Relaxed structures from a DFT study of K on Al's site in InAl7N8 (Cm)

They can include metastable forms and reference structures, such as a clean host or a free molecule. Learned potentials proposed many of the starting structures, and made any amorphous part.

A periodic cell (Al27In4KN32, charge +4), relaxed in r2SCAN:
64
Lattice="-5.0701 6.3149 5.4776 5.0701 6.3149 -5.4776 -5.1002 6.3149 -5.4806" pbc="T T T"
Al 0.077 10.846 -8.37
N -0.719 9.474 -7.51
N -0.723 12.604 -7.451
Al -2.573 9.467 -7.401
Al -2.878 12.633 -7.333
Al -2.688 15.819 -7.277
In -0.042 9.655 -5.592
N -2.873 6.363 -5.494
N -3.054 9.509 -5.505
N -2.985 12.659 -5.492
N 2.103 9.42 -5.442
In -5.13 12.7 -5.415
N -3.219 15.827 -5.429
Al 1.656 7.845 -4.56
N -0.422 7.825 -4.545
Al -2.41 7.922 -4.548
N -5.694 10.863 -4.504
Al -2.52 11.123 -4.505
N -0.659 11.233 -4.461
Al -2.557 14.25 -4.524
N -5.781 17.346 -4.511
N -5.751 14.378 -4.448
K -5.694 8.145 -3.876
N 1.873 4.738 -2.755
Al -0.037 4.773 -2.824
N -2.916 7.901 -2.765
N -3.172 4.736 -2.7
Al -0.162 7.912 -2.654
N 1.814 7.903 -2.706
Al -5.064 11.004 -2.735
N -3.169 11.047 -2.735
Al -0.025 11.056 -2.732
Al -5.062 14.205 -2.736
N -3.171 14.244 -2.714
N -0.728 12.68 -1.988
N -0.58 3.204 -1.852
N -0.656 6.276 -1.929
N -5.917 9.558 -1.939
Al -7.547 12.645 -1.907
N -5.662 12.622 -1.906
Al -2.497 3.141 -1.798
Al -2.548 6.333 -1.831
Al -2.517 9.483 -1.844
N -0.588 9.528 -1.802
Al -2.624 12.644 -1.839
N -5.132 7.176 -1.581
Al 0.273 3.611 -0.304
In -9.965 12.425 -0.223
In -5.061 9.466 -0.08
Al -5.178 12.544 -0.089
N -2.958 9.479 -0.013
Al -0.041 9.477 0.014
N -3.221 12.586 -0.024
N -3.056 6.299 0.062
Al -4.88 6.407 0.43
Al -2.575 11.068 0.905
Al -2.49 4.673 0.972
Al -2.506 7.943 0.952
Al -7.585 11.048 0.953
N -5.752 11.154 0.962
N -5.749 7.859 1.054
N -3.175 7.887 2.743
N -3.196 4.777 2.751
Al -5.075 7.944 2.776

A periodic cell (Al27In4KN32, charge -1, atomic moments summing to 0.7 μB), relaxed in r2SCAN:
64
Lattice="-5.0701 6.3149 5.4776 5.0701 6.3149 -5.4776 -5.1002 6.3149 -5.4806" pbc="T T T"
Al -0.048 10.984 -8.173
N -0.75 9.397 -7.474
Al -2.622 9.463 -7.33
Al -2.529 12.563 -7.269
Al -2.795 15.829 -7.273
N -0.723 12.268 -7.09
N -2.955 6.319 -5.482
Al -0.023 6.312 -5.471
N -3.162 9.465 -5.473
In -0.04 9.522 -5.531
N 2.048 9.518 -5.497
In -5.097 12.618 -5.47
N -3.015 12.623 -5.428
Al -0.055 12.552 -5.415
Al -5.12 15.793 -5.4
N -3.199 15.787 -5.399
Al 2.48 7.901 -4.584
N -0.577 7.79 -4.528
Al -2.458 7.893 -4.532
N -5.758 10.912 -4.465
Al -2.559 11.035 -4.518
Al -2.554 14.198 -4.521
N -5.767 14.309 -4.472
N -5.754 17.263 -4.454
N -0.701 11.12 -4.396
Al -5.088 11.141 -2.751
N -3.187 4.727 -2.718
N 1.882 4.725 -2.743
Al -0.001 4.75 -2.748
N -2.735 7.92 -2.72
Al -0.084 7.869 -2.73
N 1.925 7.873 -2.704
N -3.195 11.019 -2.701
Al -0.021 11.08 -2.704
Al -5.09 14.217 -2.743
N -3.18 14.22 -2.711
K -5.147 8.017 -2.635
N -0.723 12.62 -1.975
N -0.589 3.183 -1.895
N -0.646 6.266 -1.938
Al -2.502 3.168 -1.829
Al -2.537 6.316 -1.837
Al -2.405 9.472 -1.825
N -0.486 9.506 -1.764
Al -7.598 12.645 -1.841
Al -2.593 12.627 -1.818
N -5.679 12.674 -1.835
N -6.035 9.939 -1.715
Al -0.028 3.157 -0.048
N -3.148 6.314 0.022
N -2.947 9.47 -0.004
In -10.142 12.63 -0.007
N -3.18 12.593 0.004
In -5.043 9.486 0.065
N -0.817 1.707 0.621
Al -2.547 4.731 0.947
Al -2.541 7.883 0.945
N -5.743 7.766 0.987
Al -7.621 11.063 0.963
Al -2.525 11.058 0.952
N -5.75 11.192 1.012
N -3.209 4.796 2.744
Al -5.108 7.869 2.75
N -3.196 7.875 2.747

A periodic cell (Al27In4KN32, charge +1, atomic moments summing to 0.7 μB), relaxed in r2SCAN:
64
Lattice="-5.0701 6.3149 5.4776 5.0701 6.3149 -5.4776 -5.1002 6.3149 -5.4806" pbc="T T T"
Al -0.052 10.989 -8.167
N -0.757 9.408 -7.461
Al -2.627 9.463 -7.339
Al -2.501 12.571 -7.262
Al -2.777 15.832 -7.259
N -0.682 12.332 -7.117
N -2.963 6.321 -5.475
Al -0.035 6.299 -5.466
N -3.165 9.463 -5.459
In -0.038 9.536 -5.528
N 2.057 9.498 -5.49
In -5.104 12.637 -5.471
In -5.06 18.881 -5.513
N -3.019 12.621 -5.439
Al -0.053 12.572 -5.414
Al -5.122 15.78 -5.386
N -3.202 15.787 -5.403
Al -2.435 7.896 -4.612
Al 2.389 7.891 -4.569
N -0.575 7.796 -4.49
N -5.753 10.909 -4.461
Al -2.555 11.049 -4.514
Al -2.559 14.196 -4.52
N -5.777 14.308 -4.46
N -0.7 11.134 -4.401
N -5.768 17.26 -4.445
Al -0.015 4.76 -2.751
K -5.078 8.021 -2.775
N -3.193 4.71 -2.717
N 1.871 4.741 -2.721
N -2.713 7.9 -2.719
Al 0.002 7.879 -2.718
N 1.958 7.878 -2.702
N -3.196 11.01 -2.697
Al -5.085 11.148 -2.746
Al -0.021 11.082 -2.713
Al -5.099 14.221 -2.734
N -3.191 14.213 -2.712
N -0.683 6.31 -1.955
N -0.737 12.627 -1.963
N -0.602 3.179 -1.874
Al -2.52 3.149 -1.836
Al -2.564 6.232 -1.782
Al -2.388 9.536 -1.78
N -0.493 9.487 -1.772
Al -7.598 12.641 -1.847
Al -2.613 12.632 -1.819
N -5.682 12.669 -1.822
N -6.004 9.89 -1.744
Al 0.008 3.237 -0.079
N -3.149 6.301 0.037
N -2.956 9.468 0.001
N -3.184 12.599 0.014
In -5.054 9.466 0.061
N -0.839 1.714 0.556
Al -2.546 4.723 0.966
N -5.75 7.764 1.001
Al -2.546 7.881 0.957
Al -7.622 11.05 0.965
Al -2.543 11.055 0.968
N -5.754 11.179 1.008
Al -5.105 7.871 2.748
N -3.21 4.786 2.757
N -3.2 7.872 2.756

A periodic cell (Al27In4KN32, charge +3, atomic moments summing to 0.7 μB), relaxed in r2SCAN:
64
Lattice="-5.0701 6.3149 5.4776 5.0701 6.3149 -5.4776 -5.1002 6.3149 -5.4806" pbc="T T T"
Al 0.054 10.855 -8.402
N -0.723 9.479 -7.511
N -0.849 12.398 -7.54
Al -2.581 9.483 -7.4
Al -2.825 12.629 -7.34
Al -2.676 15.841 -7.284
In -0.032 9.662 -5.591
N -2.883 6.37 -5.493
N -3.058 9.516 -5.504
N -2.995 12.669 -5.49
N 2.109 9.437 -5.447
In -5.133 12.698 -5.44
N -3.217 15.829 -5.434
N -0.413 7.831 -4.561
Al 1.687 7.859 -4.553
N -5.791 17.315 -4.555
Al -2.393 7.928 -4.55
N -5.691 10.871 -4.498
Al -2.524 11.139 -4.506
N -0.661 11.246 -4.457
Al -2.552 14.256 -4.529
N -5.743 14.384 -4.458
K -5.529 8.135 -3.694
N 1.847 4.736 -2.766
Al -0.048 4.781 -2.829
N -2.872 7.931 -2.78
N -3.182 4.733 -2.715
Al -0.179 7.911 -2.67
N 1.812 7.905 -2.702
Al -5.078 11.047 -2.722
N -3.172 11.072 -2.733
Al -0.026 11.07 -2.731
Al -5.063 14.223 -2.743
N -3.173 14.257 -2.715
N -0.729 12.692 -1.978
N -0.686 6.278 -1.94
Al -2.514 9.496 -1.853
N -5.941 9.661 -1.936
Al -7.551 12.655 -1.904
N -5.663 12.666 -1.899
Al -2.499 3.158 -1.805
N -0.583 3.212 -1.844
Al -2.599 6.355 -1.834
N -0.584 9.534 -1.815
Al -2.622 12.661 -1.838
N -5.101 6.773 -1.5
Al 0.258 3.596 -0.287
In -9.988 12.457 -0.198
In -5.073 9.432 -0.123
Al -5.166 12.548 -0.086
N -2.966 9.473 -0.022
Al -0.031 9.476 -0.008
N -3.211 12.594 -0.021
N -3.029 6.305 0.099
Al -4.879 6.431 0.42
Al -7.58 11.048 0.947
N -5.746 11.146 0.948
Al -2.585 11.057 0.898
Al -2.482 4.684 0.982
Al -2.5 7.95 0.957
N -5.748 7.873 1.081
N -3.211 4.798 2.747
N -3.172 7.902 2.749
Al -5.072 7.953 2.786

A periodic cell (Al55In8KN64, charge -2), relaxed in r2SCAN:
128
Lattice="-10.1702 -6.3149 -0.003 10.1702 -6.3149 0.003 0.0301 -6.3149 10.9582" pbc="T T T"
In -5.039 -9.495 0.007
Al -0.032 -9.484 0.042
N 1.915 -9.478 0.013
In -10.151 -6.315 0.011
N -8.031 -6.315 0.001
Al -5.077 -6.315 0.024
N -3.136 -6.315 0.018
In -0.037 -6.315 -0.001
Al 5.046 -6.315 0.043
N 7.007 -6.315 0.023
N 1.915 -3.152 0.013
In -5.039 -3.134 0.006
Al -0.032 -3.146 0.042
Al -2.555 -10.996 0.929
Al 2.592 -11.038 0.936
Al -7.578 -7.907 0.934
Al 2.507 -7.892 0.943
Al 7.615 -7.948 0.932
Al 2.507 -4.738 0.943
N -0.658 -10.949 1.034
N -0.665 -8.014 1.024
Al -2.554 -7.896 0.964
N -5.706 -7.786 0.99
N 4.358 -7.778 0.978
N 4.358 -4.852 0.978
N -5.706 -4.843 0.99
Al -2.554 -4.733 0.964
N -0.665 -4.616 1.024
N -0.658 -1.681 1.035
N -3.353 -10.704 2.53
N 6.818 -8.24 2.533
Al 0.102 -11.007 2.749
N 1.989 -10.948 2.707
N -8.182 -7.998 2.704
Al -10.069 -7.938 2.746
Al 5.048 -7.928 2.714
Al 5.048 -4.702 2.714
Al 5.047 -11.082 2.769
Al -5.122 -7.863 2.766
Al -0.016 -7.913 2.767
N 1.897 -7.899 2.767
N -3.192 -7.81 2.77
N -3.192 -4.819 2.77
Al -0.016 -4.717 2.767
N 1.898 -4.731 2.768
N -0.714 -9.486 3.516
N -5.883 -6.315 3.51
N 4.398 -6.315 3.493
N -0.715 -3.144 3.517
K -2.35 -12.629 3.569
Al 7.535 -9.518 3.61
Al -2.635 -9.426 3.606
Al 2.507 -6.315 3.646
N 0.093 -12.63 3.697
Al 2.279 -12.63 3.657
Al -7.566 -9.488 3.66
N -5.686 -9.458 3.693
Al 2.604 -9.457 3.663
N 4.485 -9.487 3.696
Al -2.504 -6.314 3.668
N -0.577 -6.315 3.675
In 5.057 -12.63 5.444
In -5.034 -12.63 5.453
N -8.05 -9.471 5.492
Al -5.08 -9.485 5.514
N -3.127 -9.47 5.503
In 0.006 -9.478 5.471
N 2.12 -9.474 5.495
Al 5.09 -9.459 5.517
N 7.043 -9.474 5.507
In 10.176 -9.467 5.475
N -2.977 -6.315 5.494
Al -0.006 -6.315 5.516
N 1.943 -6.315 5.502
Al 0.113 -12.63 5.567
N 2.046 -12.63 5.613
N -3.042 -12.629 5.852
Al 7.637 -11.056 6.431
Al -7.601 -11.049 6.429
Al -2.533 -7.888 6.428
Al 2.569 -7.896 6.432
Al -2.518 -14.209 6.491
Al 2.602 -14.225 6.46
N -0.619 -14.095 6.503
N -0.619 -11.164 6.503
Al -2.518 -11.049 6.49
Al 2.601 -11.035 6.46
N -5.741 -10.937 6.494
N 4.474 -10.925 6.506
N -5.696 -8.019 6.503
N 4.429 -8.007 6.497
N -0.646 -7.776 6.496
N -0.646 -4.853 6.496
Al 0.025 -14.195 8.239
N -8.24 -11.075 8.24
Al 0.025 -11.063 8.239
Al -5.061 -11.029 8.225
Al 5.105 -11.029 8.245
N 7.021 -11.04 8.246
Al -5.065 -7.915 8.241
N -3.15 -7.904 8.243
Al 0.017 -7.871 8.234
N 1.93 -7.87 8.243
Al 5.109 -7.915 8.228
Al 0.017 -4.759 8.234
N -3.155 -14.263 8.29
N 1.937 -14.2 8.26
N 1.936 -11.06 8.259
N -3.155 -10.996 8.29
N -0.688 -12.629 8.991
N -5.772 -9.475 9.009
N 4.399 -9.469 9.012
N -0.683 -6.315 9.011
Al -2.457 -15.792 9.118
N -0.537 -15.796 9.139
Al 2.514 -15.792 9.138
Al -7.542 -12.63 9.127
N -5.623 -12.629 9.134
Al -2.585 -12.629 9.116
Al 2.608 -12.63 9.139
N 4.528 -12.629 9.141
Al 7.594 -12.63 9.141
Al -2.457 -9.467 9.118
N -0.537 -9.463 9.14
Al 2.514 -9.468 9.138
N -2.905 -15.756 10.906
N -2.906 -9.504 10.906
N 2.099 -12.63 10.955

A periodic cell (Al55In8KN64, charge -1, atomic moments summing to 0.7 μB), relaxed in r2SCAN:
128
Lattice="-10.1702 -6.3149 -0.003 10.1702 -6.3149 0.003 0.0301 -6.3149 10.9582" pbc="T T T"
In -5.046 -9.495 0.009
Al -0.029 -9.48 0.041
N 1.917 -9.474 0.014
In 5.125 -9.449 0.012
In -10.15 -6.316 0.008
N -8.033 -6.315 0.004
Al -5.085 -6.315 0.032
N -3.142 -6.315 0.025
Al 5.051 -6.315 0.043
N 7.009 -6.315 0.022
N 1.917 -3.156 0.014
Al -0.029 -3.15 0.041
Al -2.545 -11.015 0.942
Al 2.586 -11.038 0.939
Al -7.585 -7.907 0.936
Al 2.515 -7.892 0.943
Al 7.625 -7.929 0.946
Al 2.515 -4.739 0.943
N -0.653 -10.946 1.026
N -0.665 -8.012 1.021
Al -2.551 -7.896 0.966
N -5.712 -7.788 0.993
N 4.369 -7.776 0.987
N 4.369 -4.854 0.987
N -5.712 -4.842 0.993
Al -2.551 -4.733 0.966
N -0.664 -4.619 1.021
N -0.653 -1.684 1.026
N -3.318 -10.756 2.566
N 6.853 -8.187 2.57
Al 0.086 -11.014 2.745
N 1.98 -10.956 2.713
N -8.191 -7.989 2.71
Al -10.085 -7.931 2.743
Al 5.064 -7.928 2.714
Al 5.063 -4.702 2.714
Al 5.048 -11.084 2.767
Al -5.121 -7.862 2.764
Al -0.011 -7.912 2.761
N 1.903 -7.9 2.766
N -3.191 -7.818 2.771
N -3.192 -4.812 2.77
Al -0.01 -4.718 2.761
N 1.904 -4.73 2.766
N -0.71 -9.482 3.515
N -5.876 -6.315 3.511
N 4.41 -6.315 3.496
N -0.71 -3.148 3.515
Al 2.297 -12.63 3.649
Al 7.549 -9.517 3.604
Al -2.62 -9.427 3.602
Al 2.5 -6.315 3.638
N 0.032 -12.63 3.696
Al -7.564 -9.484 3.655
N -5.677 -9.461 3.689
Al 2.606 -9.46 3.658
N 4.493 -9.483 3.692
Al -2.498 -6.314 3.663
N -0.571 -6.315 3.672
K -2.425 -12.628 3.803
In -5.106 -6.315 5.439
N -8.044 -9.466 5.491
Al -5.085 -9.476 5.511
N -3.126 -9.478 5.505
In 0.017 -9.476 5.463
N 2.126 -9.479 5.493
Al 5.085 -9.468 5.514
N 7.045 -9.468 5.508
N -2.971 -6.315 5.49
Al -0.001 -6.315 5.512
N 1.958 -6.315 5.504
In 5.022 -6.315 5.471
In 0.017 -3.154 5.463
Al 0.136 -12.63 5.558
N 2.047 -12.63 5.603
N -3.136 -12.631 6.041
Al 7.645 -11.065 6.433
Al -7.615 -11.039 6.438
Al -2.525 -7.88 6.43
Al 2.555 -7.906 6.441
Al -2.501 -14.294 6.542
Al 2.608 -14.222 6.459
N -0.635 -14.088 6.487
N -0.636 -11.172 6.487
Al -2.502 -10.967 6.542
Al 2.607 -11.037 6.459
N -5.742 -10.924 6.504
N 4.478 -10.929 6.505
N -5.692 -8.016 6.503
N 4.427 -8.02 6.507
N -0.64 -7.779 6.492
N -0.64 -4.851 6.493
Al 0.024 -14.192 8.236
N -8.243 -11.071 8.244
Al 0.023 -11.067 8.236
Al -5.082 -11.024 8.244
Al 5.106 -11.033 8.245
N 7.023 -11.038 8.245
Al -5.064 -7.911 8.243
N -3.148 -7.907 8.242
Al 0.014 -7.872 8.236
N 1.927 -7.874 8.247
Al 5.088 -7.92 8.247
Al 0.014 -4.758 8.235
N -3.168 -14.256 8.302
N 1.932 -14.197 8.252
N 1.931 -11.062 8.252
N -3.167 -11.003 8.303
N -0.694 -12.63 8.988
N -5.776 -9.467 9.011
N 4.394 -9.477 9.014
N -0.684 -6.315 9.008
Al -2.458 -15.805 9.138
N -0.542 -15.79 9.134
Al 2.509 -15.787 9.141
Al -7.552 -12.63 9.133
N -5.63 -12.63 9.137
Al -2.582 -12.63 9.143
Al 2.609 -12.63 9.137
N 4.53 -12.629 9.141
Al 7.596 -12.63 9.144
Al -2.458 -9.454 9.138
N -0.542 -9.47 9.134
Al 2.509 -9.473 9.141
N -2.913 -15.763 10.923
N -2.912 -9.496 10.922
In 0.004 -12.63 10.956
N 2.107 -12.63 10.953

A periodic cell (Al27In4KN32, charge -2), relaxed in HSE06:
64
Lattice="-5.0701 6.3149 5.4776 5.0701 6.3149 -5.4776 -5.1002 6.3149 -5.4806" pbc="T T T"
Al 0.068 11.009 -8.21
N -0.746 9.499 -7.434
K -2.406 12.631 -7.371
Al -2.665 9.447 -7.349
Al -2.665 15.814 -7.347
N -3.029 6.315 -5.475
Al -0.028 6.316 -5.45
In 5.035 6.316 -5.475
N -3.179 9.486 -5.469
In 0.005 9.482 -5.481
N 2.103 9.541 -5.519
N -3.182 15.774 -5.468
N 1.92 6.316 -5.448
Al -5.128 9.474 -5.436
Al -5.13 15.785 -5.436
N -3.113 12.63 -5.083
Al -2.558 7.905 -4.572
Al 2.494 7.968 -4.551
N -0.712 7.783 -4.537
N -5.752 10.927 -4.452
N -0.664 11.162 -4.456
N -5.754 14.332 -4.452
N -5.772 8 -4.444
Al -2.573 11.051 -4.449
Al -2.574 14.209 -4.45
N -5.771 17.261 -4.445
N 1.696 4.399 -2.944
N 1.695 8.233 -2.942
N -3.11 4.648 -2.784
Al -0.087 4.714 -2.77
Al -0.088 7.916 -2.769
N -3.111 7.982 -2.783
Al -5.003 7.937 -2.731
Al -5.103 11.023 -2.718
Al -0.009 11.067 -2.712
Al -5.104 14.236 -2.718
N -3.2 11.002 -2.636
N -3.201 14.259 -2.636
N -0.767 6.315 -1.992
N -5.817 9.447 -1.956
N -0.732 12.63 -1.959
N -0.607 3.121 -1.786
Al -2.485 3.163 -1.825
N -5.026 6.315 -1.784
Al -2.808 6.315 -1.825
Al -2.486 9.467 -1.825
N -0.608 9.511 -1.787
Al -7.584 12.63 -1.809
N -5.664 12.63 -1.819
Al -2.625 12.631 -1.827
In -0.016 6.316 -0.04
N -2.969 9.404 -0.041
In -5.068 9.462 -0.004
Al -4.992 6.317 0.093
N -3.061 6.314 0.124
Al -7.627 11.04 0.905
Al -2.576 10.978 0.925
N -5.781 11.163 0.94
Al -2.513 4.734 0.993
N -5.735 7.785 1.023
Al -2.514 7.896 0.992
N -3.169 4.813 2.793
N -3.169 7.818 2.793
Al -5.079 7.88 2.766

A periodic cell (Al27In4KN32, charge -1, net moment 1 μB), relaxed in HSE06:
64
Lattice="-5.0701 6.3149 5.4776 5.0701 6.3149 -5.4776 -5.1002 6.3149 -5.4806" pbc="T T T"
Al 0.053 11.014 -8.226
Al -2.656 9.449 -7.364
N -0.743 9.496 -7.447
Al -2.656 15.811 -7.363
K -2.452 12.631 -7.161
Al -0.027 6.316 -5.459
N 1.92 6.316 -5.456
N -3.175 9.489 -5.48
In 0.011 9.481 -5.5
N 2.106 9.525 -5.518
N -3.176 15.772 -5.48
N -3.199 12.631 -4.92
Al -2.55 7.894 -4.58
N -0.701 7.79 -4.545
Al 2.507 7.945 -4.543
N -5.761 7.999 -4.466
N -5.746 10.919 -4.461
N -0.674 11.171 -4.485
N -5.746 14.342 -4.461
N -5.761 17.262 -4.466
Al -2.548 10.957 -4.414
Al -2.548 14.304 -4.414
N 1.732 4.451 -2.919
N 1.732 8.18 -2.918
N -3.117 4.646 -2.794
Al -0.067 4.716 -2.785
Al -0.067 7.915 -2.785
N -3.118 7.985 -2.794
Al -5.017 7.933 -2.748
Al -5.114 11.025 -2.719
Al -0.011 11.072 -2.726
Al -5.114 14.236 -2.719
N -3.204 11.014 -2.648
N -3.203 14.248 -2.648
N -0.759 6.315 -2.017
N -5.814 9.451 -1.969
N -0.733 12.63 -1.973
Al -2.813 6.315 -1.857
N -0.602 3.123 -1.811
Al -2.483 3.171 -1.825
N -5.058 6.316 -1.797
Al -2.484 9.46 -1.825
N -0.603 9.508 -1.811
Al -7.587 12.63 -1.827
N -5.666 12.631 -1.831
Al -2.617 12.63 -1.812
In -0.143 6.316 -0.052
Al -0.029 3.15 0.025
N -2.964 9.421 -0.04
In -5.059 9.465 -0.023
Al -0.03 9.481 0.024
N -8.092 12.63 -0.016
In -0.026 12.631 -0.013
Al -4.961 6.316 0.072
N -3.042 6.316 0.101
Al -2.563 11.001 0.934
Al -7.62 11.052 0.897
N -5.771 11.157 0.933
Al -2.516 4.72 0.983
N -5.744 7.775 0.993
Al -2.516 7.911 0.983
N -3.173 4.805 2.773
N -3.173 7.826 2.773
Al -5.081 7.874 2.752

A periodic cell (Al27In4KN32, net moment 2 μB), relaxed in HSE06:
64
Lattice="-5.0701 6.3149 5.4776 5.0701 6.3149 -5.4776 -5.1002 6.3149 -5.4806" pbc="T T T"
Al 0.036 11.009 -8.216
Al -2.656 9.455 -7.36
N -0.748 9.483 -7.448
N -0.033 12.626 -7.269
K -2.502 12.767 -7.231
Al -0.031 6.302 -5.46
Al -5.114 9.46 -5.45
N -3.169 9.483 -5.471
In -0.01 9.485 -5.518
N 2.093 9.518 -5.494
N -3.171 15.762 -5.47
N 1.92 6.314 -5.447
Al -5.132 15.79 -5.444
N -3.183 12.623 -4.955
Al -2.552 7.891 -4.586
Al 2.55 7.928 -4.641
N -0.694 7.786 -4.541
N -5.756 7.987 -4.453
N -5.744 10.906 -4.453
N -0.668 11.164 -4.476
N -5.745 14.33 -4.462
N -5.754 17.256 -4.464
Al -2.543 10.959 -4.422
Al -2.54 14.285 -4.407
N 1.696 8.27 -2.965
N 1.754 4.485 -2.893
N -3.126 4.65 -2.775
Al -0.051 4.704 -2.772
Al -0.192 7.904 -2.77
N -3.096 7.97 -2.782
Al -4.998 7.921 -2.736
Al -5.106 11.02 -2.714
N -3.202 11.012 -2.652
Al -0.026 11.08 -2.718
Al -5.112 14.232 -2.718
N -3.202 14.243 -2.645
N -0.739 6.303 -1.997
N -5.807 9.438 -1.955
N -0.733 12.63 -1.96
N -0.608 3.123 -1.795
Al -2.491 3.168 -1.82
Al -2.808 6.303 -1.841
Al -2.493 9.47 -1.817
N -0.6 9.497 -1.814
Al -7.676 9.57 -1.811
Al -7.585 12.635 -1.825
N -5.667 12.622 -1.83
Al -2.616 12.625 -1.817
In -0.128 6.3 -0.031
N -2.956 9.421 -0.032
In -5.047 9.461 -0.004
N -8.082 12.622 -0.011
In -0.011 12.617 -0.01
Al -4.977 6.314 0.073
N -3.049 6.311 0.1
Al -2.552 10.994 0.947
Al -7.616 11.053 0.921
N -5.767 11.151 0.95
Al -2.509 4.726 0.981
N -5.741 7.775 1.003
Al -2.516 7.906 0.989
N -3.18 4.781 2.77
N -3.177 7.823 2.776
Al -5.083 7.873 2.761

A periodic cell (Al27In4KN32, charge +2), relaxed in HSE06:
64
Lattice="-5.0701 6.3149 5.4776 5.0701 6.3149 -5.4776 -5.1002 6.3149 -5.4806" pbc="T T T"
Al 0.056 11.021 -8.204
N -0.745 9.503 -7.431
Al -2.672 15.898 -7.427
Al -2.574 9.309 -7.146
K -2.185 13.322 -6.716
N -3.532 11.561 -6.147
Al -0.014 6.317 -5.471
In -5.051 6.351 -5.506
In 0.028 9.479 -5.468
N 2.113 9.53 -5.484
Al -5.086 15.812 -5.474
N -3.142 15.803 -5.501
N -3.187 9.217 -5.38
Al -5.136 9.407 -5.423
Al -2.496 7.769 -4.494
N -0.659 7.77 -4.537
Al 2.508 7.941 -4.516
N -5.784 7.964 -4.451
Al -2.569 10.762 -4.53
N -5.717 10.92 -4.483
N -0.743 11.19 -4.514
N -5.686 14.364 -4.467
N -5.742 17.283 -4.46
Al -2.438 14.665 -4.243
N 1.716 8.192 -2.908
N -3.091 4.611 -2.806
Al -4.991 7.94 -2.772
Al -0.076 7.934 -2.771
N -3.124 7.993 -2.755
N -3.186 11.048 -2.765
Al -0.304 4.812 -2.673
Al -5.101 11.034 -2.744
Al -0.041 11.098 -2.746
Al -5.112 14.239 -2.71
N -3.206 14.251 -2.664
N -0.906 6.403 -2.016
N -5.82 9.458 -1.989
N -0.715 12.653 -1.967
Al -2.478 9.475 -1.865
Al -2.589 12.643 -1.896
N -0.598 3.131 -1.816
Al -2.494 3.176 -1.759
N 1.511 4.692 -1.795
N -5.002 6.309 -1.785
Al -2.871 6.339 -1.832
N -0.605 9.547 -1.8
Al -7.572 12.644 -1.849
N -5.656 12.632 -1.842
In -0.252 6.348 -0.077
In -5.055 9.466 -0.062
N -2.962 9.473 -0.012
N -8.036 12.585 -0.03
N -3.141 12.647 -0.029
Al -4.922 6.293 0.095
N -3.025 6.349 0.138
Al -2.385 11.091 0.56
Al -7.567 11.084 0.898
Al -2.498 4.734 0.984
N -5.779 7.778 0.993
Al -2.479 7.945 0.991
N -5.672 11.142 0.99
N -3.197 4.857 2.736
Al -5.066 7.881 2.76
N -3.163 7.91 2.759

A periodic cell (Al27In4KN32, charge +1, net moment 1 μB), relaxed in HSE06:
64
Lattice="-5.0701 6.3149 5.4776 5.0701 6.3149 -5.4776 -5.1002 6.3149 -5.4806" pbc="T T T"
Al 0.058 11.03 -8.207
N -0.739 9.501 -7.44
Al -2.608 9.377 -7.292
K -2.56 12.633 -7.314
N -0.094 12.631 -7.266
Al -0.039 6.316 -5.456
N -3.17 9.49 -5.466
In 0.001 9.492 -5.498
N 2.099 9.52 -5.496
N -3.17 15.771 -5.466
N 1.921 6.315 -5.431
Al -5.122 9.468 -5.441
Al -5.122 15.792 -5.441
N -3.161 12.63 -4.983
Al -2.551 7.89 -4.566
Al 2.558 7.941 -4.632
N -0.693 7.796 -4.533
N -5.751 7.991 -4.455
N -5.744 10.919 -4.454
N -0.667 11.166 -4.472
N -5.744 14.341 -4.454
N -5.75 17.269 -4.455
Al -2.534 10.971 -4.413
Al -2.533 14.289 -4.413
N 1.709 8.259 -2.95
N 1.71 4.373 -2.95
N -3.101 4.668 -2.766
Al -0.174 4.704 -2.767
Al -0.178 7.927 -2.767
N -3.101 7.963 -2.766
Al -5.012 7.915 -2.73
Al -5.108 11.024 -2.713
Al -0.024 11.084 -2.718
Al -5.107 14.236 -2.713
N -3.203 11.015 -2.647
N -3.202 14.246 -2.647
N -0.702 6.316 -1.985
N -5.809 9.444 -1.961
N -0.735 12.63 -1.954
N -0.601 3.125 -1.802
Al -2.495 3.161 -1.818
Al -2.756 6.315 -1.832
Al -2.496 9.47 -1.817
N -0.602 9.505 -1.802
Al -7.677 9.572 -1.813
Al -7.579 12.631 -1.825
N -5.665 12.63 -1.825
Al -2.616 12.63 -1.82
In -0.118 6.315 -0.007
N -2.97 9.425 -0.018
In -5.068 9.454 -0.019
N -8.074 12.63 -0.012
Al -4.992 6.315 0.065
N -3.052 6.315 0.088
Al -2.512 11.004 0.849
Al -7.62 11.056 0.912
N -5.762 11.15 0.946
Al -2.512 4.733 0.978
N -5.736 7.779 1.006
Al -2.511 7.896 0.978
N -3.179 4.791 2.769
N -3.179 7.841 2.768
Al -5.093 7.861 2.76
In -5.069 6.315 5.467
